Relaxed crystal structures

Mo3As5 (P-6m2), relaxed in r2SCAN+rVV10:
{"group": "P-6m2", "cell": {"a": 3.211, "c": 15.87}, "sites": [["Mo", "1a", 0, 0, 0], ["Mo", "2h", "1/3", "2/3", 0.3908], ["As", "1f", "2/3", "1/3", 0.5], ["As", "2h", "1/3", "2/3", 0.1111], ["As", "2i", "2/3", "1/3", 0.2801]]}

Mo3As5 (C2/m), relaxed in r2SCAN+rVV10:
{"group": "C2/m", "cell": {"a": 14.078, "b": 3.199, "c": 16.111, "beta": 127.74}, "sites": [["Mo", "4i", 0.7486, 0, 0.1192], ["Mo", "4i", 0.2503, 0, 0.2772], ["Mo", "4i", 0.1447, 0, 0.4109], ["As", "4i", 0.0964, 0, 0.0819], ["As", "4i", 0.3729, 0, 0.0945], ["As", "4i", 0.5939, 0, 0.2618], ["As", "4i", 0.9109, 0, 0.309], ["As", "4i", 0.3596, 0, 0.4722]]}

Mo3As5 (C2/m), relaxed in r2SCAN+rVV10:
{"group": "C2/m", "cell": {"a": 13.133, "b": 3.32, "c": 14.009, "beta": 117.93}, "sites": [["Mo", "4i", 0.4018, 0, 0.1342], ["Mo", "4i", 0.246, 0, 0.2319], ["Mo", "4i", 0.1599, 0, 0.4285], ["As", "4i", 0.0244, 0, 0.0952], ["As", "4i", 0.7245, 0, 0.0791], ["As", "4i", 0.6183, 0, 0.2749], ["As", "4i", 0.933, 0, 0.2918], ["As", "4i", 0.3664, 0, 0.4504]]}

Mo3As5 (C2/m), relaxed in r2SCAN+rVV10:
{"group": "C2/m", "cell": {"a": 13.509, "b": 3.315, "c": 12.081, "beta": 95.6}, "sites": [["Mo", "4i", 0.675, 0, 0.1435], ["Mo", "4i", 0.8929, 0, 0.2283], ["Mo", "4i", 0.6923, 0, 0.4202], ["As", "4i", 0.032, 0, 0.1005], ["As", "4i", 0.3185, 0, 0.073], ["As", "4i", 0.5349, 0, 0.2916], ["As", "4i", 0.2574, 0, 0.2853], ["As", "4i", 0.8913, 0, 0.4588]]}

Mo3As5 (C2/m), relaxed in r2SCAN+rVV10:
{"group": "C2/m", "cell": {"a": 13.459, "b": 3.281, "c": 62.281, "beta": 97.33}, "sites": [["Mo", "4i", 0.6801, 0, 0.0287], ["Mo", "4i", 0.8996, 0, 0.0443], ["Mo", "4i", 0.2596, 0, 0.1017], ["Mo", "4i", 0.4789, 0, 0.1172], ["Mo", "4i", 0.8377, 0, 0.1739], ["Mo", "4i", 0.0579, 0, 0.1904], ["Mo", "4i", 0.8635, 0, 0.2281], ["Mo", "4i", 0.4786, 0, 0.2611], ["Mo", "4i", 0.2945, 0, 0.292], ["Mo", "4i", 0.7133, 0, 0.3247], ["Mo", "4i", 0.5315, 0, 0.3551], ["Mo", "4i", 0.1416, 0, 0.3893], ["Mo", "4i", 0.9595, 0, 0.4197], ["Mo", "4i", 0.377, 0, 0.4525], ["Mo", "4i", 0.1949, 0, 0.4829], ["As", "4i", 0.0356, 0, 0.0189], ["As", "4i", 0.3186, 0, 0.0146], ["As", "4i", 0.5442, 0, 0.0543], ["As", "4i", 0.261, 0, 0.0584], ["As", "4i", 0.6152, 0, 0.0921], ["As", "4i", 0.8982, 0, 0.0876], ["As", "4i", 0.1243, 0, 0.1278], ["As", "4i", 0.8397, 0, 0.1314], ["As", "4i", 0.194, 0, 0.1662], ["As", "4i", 0.4786, 0, 0.1601], ["As", "4i", 0.7014, 0, 0.2036], ["As", "4i", 0.425, 0, 0.2017], ["As", "4i", 0.0627, 0, 0.2377], ["As", "4i", 0.2842, 0, 0.2512], ["As", "4i", 0.6525, 0, 0.2845], ["As", "4i", 0.9425, 0, 0.2914], ["As", "4i", 0.0658, 0, 0.3246], ["As", "4i", 0.3557, 0, 0.3322], ["As", "4i", 0.7238, 0, 0.3664], ["As", "4i", 0.9495, 0, 0.378], ["As", "4i", 0.3173, 0, 0.4124], ["As", "4i", 0.6066, 0, 0.4196], ["As", "4i", 0.73, 0, 0.4526], ["As", "4i", 0.0192, 0, 0.4598], ["As", "4i", 0.387, 0, 0.4942]]}

Mo3As5 (P-4n2), relaxed in r2SCAN+rVV10:
{"group": "P-4n2", "cell": {"a": 6.094, "c": 13.974}, "sites": [["Mo", "2a", 0, 0, 0], ["Mo", "4e", 0, 0, 0.3162], ["Mo", "4h", 0, 0.5, 0.0866], ["Mo", "2d", 0, 0.5, 0.75], ["As", "8i", 0.3493, 0.224, 0.0582], ["As", "4f", 0.1597, 0.3403, 0.25], ["As", "8i", 0.3152, 0.35, 0.6546]]}

Mo3GeAs4 (P-4n2), relaxed in r2SCAN+rVV10:
{"group": "P-4n2", "cell": {"a": 6.027, "c": 14.091}, "sites": [["Mo", "2a", 0, 0, 0], ["Mo", "4e", 0, 0, 0.3208], ["Mo", "4h", 0, 0.5, 0.0826], ["Mo", "2d", 0, 0.5, 0.75], ["As", "8i", 0.348, 0.2259, 0.0583], ["Ge", "4f", 0.1566, 0.3434, 0.25], ["As", "8i", 0.3203, 0.3483, 0.6569]]}

Mo3As5 (C2/m), relaxed in r2SCAN+rVV10:
{"group": "C2/m", "cell": {"a": 13.271, "b": 16.081, "c": 9.571, "beta": 123.62}, "sites": [["Mo", "4i", 0.2526, 0, 0.1238], ["Mo", "8j", 0.2495, 0.1991, 0.1251], ["Mo", "8j", 0.2509, 0.4013, 0.1285], ["Mo", "8j", 0.1515, 0.1986, 0.3699], ["Mo", "8j", 0.1453, 0.397, 0.3628], ["As", "4i", 0.6017, 0, 0.1321], ["As", "8j", 0.6023, 0.2012, 0.1289], ["As", "8j", 0.6034, 0.4046, 0.1349], ["As", "4i", 0.3881, 0, 0.4564], ["As", "8j", 0.3726, 0.2028, 0.4494], ["As", "8j", 0.3612, 0.417, 0.4589], ["As", "4i", 0.9161, 0, 0.183], ["As", "8j", 0.915, 0.1965, 0.1923], ["As", "8j", 0.9134, 0.3988, 0.1836]]}

Mo3As5 (Pm), relaxed in r2SCAN+rVV10:
{"group": "Pm", "cell": {"a": 13.205, "b": 6.591, "c": 9.63, "beta": 123.85}, "sites": [["As", "1a", 0.135, 0, 0.352], ["Mo", "1b", 0.1118, 0.5, 0.2809], ["Mo", "1a", 0.812, 0, 0.5503], ["Mo", "1b", 0.812, 0.5, 0.546], ["Mo", "2c", 0.6142, 0.25, 0.2868], ["Mo", "2c", 0.3196, 0.2476, 0.5591], ["Mo", "1a", 0.2149, 0, 0.041], ["Mo", "1b", 0.2152, 0.5, 0.0485], ["Mo", "1a", 0.7115, 0, 0.7851], ["Mo", "1b", 0.715, 0.5, 0.7895], ["Mo", "2c", 0.7165, 0.2475, 0.0457], ["Mo", "2c", 0.2138, 0.2498, 0.7957], ["As", "1a", 0.5703, 0, 0.0511], ["As", "1b", 0.5701, 0.5, 0.05], ["As", "1a", 0.3623, 0, 0.7936], ["As", "1b", 0.362, 0.5, 0.7902], ["As", "2c", 0.0695, 0.2443, 0.0531], ["As", "2c", 0.8618, 0.2511, 0.7876], ["As", "1a", 0.3512, 0, 0.3727], ["As", "1b", 0.3356, 0.5, 0.3725], ["As", "1a", 0.579, 0, 0.457], ["As", "1b", 0.5905, 0.5, 0.4653], ["As", "2c", 0.8374, 0.2485, 0.3706], ["As", "2c", 0.093, 0.28, 0.4807], ["As", "1a", 0.8746, 0, 0.089], ["As", "1b", 0.8778, 0.5, 0.1001], ["As", "1a", 0.049, 0, 0.7293], ["As", "1b", 0.0504, 0.5, 0.7405], ["As", "2c", 0.3785, 0.2524, 0.1064], ["As", "2c", 0.5525, 0.2517, 0.7356]]}

Mo3As5 (Cm), relaxed in r2SCAN+rVV10:
{"group": "Cm", "cell": {"a": 13.47, "b": 3.253, "c": 12.729, "beta": 96.79}, "sites": [["Mo", "2a", 0.2775, 0, 0.1016], ["Mo", "2a", 0.0759, 0, 0.1845], ["Mo", "2a", 0.3121, 0, 0.3659], ["Mo", "2a", 0.7357, 0, 0.5302], ["Mo", "2a", 0.9515, 0, 0.6751], ["Mo", "2a", 0.5725, 0, 0.8325], ["As", "2a", 0.9122, 0, 0.0602], ["As", "2a", 0.6244, 0, 0.0337], ["As", "2a", 0.446, 0, 0.2443], ["As", "2a", 0.7221, 0, 0.2367], ["As", "2a", 0.1244, 0, 0.4135], ["As", "2a", 0.9194, 0, 0.4776], ["As", "2a", 0.5877, 0, 0.6401], ["As", "2a", 0.3027, 0, 0.6816], ["As", "2a", 0.226, 0, 0.8639], ["As", "2a", 0.9446, 0, 0.873]]}

Mo3As5 (C2/m), relaxed in r2SCAN+rVV10:
{"group": "C2/m", "cell": {"a": 8.987, "b": 3.327, "c": 53.329, "beta": 91.72}, "sites": [["Mo", "4i", 0.0061, 0, 0.1008], ["Mo", "4i", 0.0707, 0, 0.4761], ["Mo", "4i", 0.1008, 0, 0.6463], ["Mo", "4i", 0.124, 0, 0.8482], ["Mo", "4i", 0.3189, 0, 0.2784], ["Mo", "4i", 0.3547, 0, 0.4369], ["Mo", "4i", 0.3704, 0, 0.6044], ["Mo", "4i", 0.4346, 0, 0.0255], ["Mo", "4i", 0.448, 0, 0.2271], ["As", "4i", 0.0278, 0, 0.266], ["As", "4i", 0.0303, 0, 0.1934], ["As", "4i", 0.0838, 0, 0.5977], ["As", "4i", 0.1436, 0, 0.0133], ["As", "4i", 0.1479, 0, 0.9408], ["As", "4i", 0.1835, 0, 0.3616], ["As", "4i", 0.2603, 0, 0.7606], ["As", "4i", 0.2631, 0, 0.6884], ["As", "4i", 0.2937, 0, 0.1855], ["As", "4i", 0.2972, 0, 0.113], ["As", "4i", 0.357, 0, 0.5576], ["As", "4i", 0.3595, 0, 0.4862], ["As", "4i", 0.4114, 0, 0.9328], ["As", "4i", 0.4153, 0, 0.8603], ["As", "4i", 0.4738, 0, 0.3202]]}
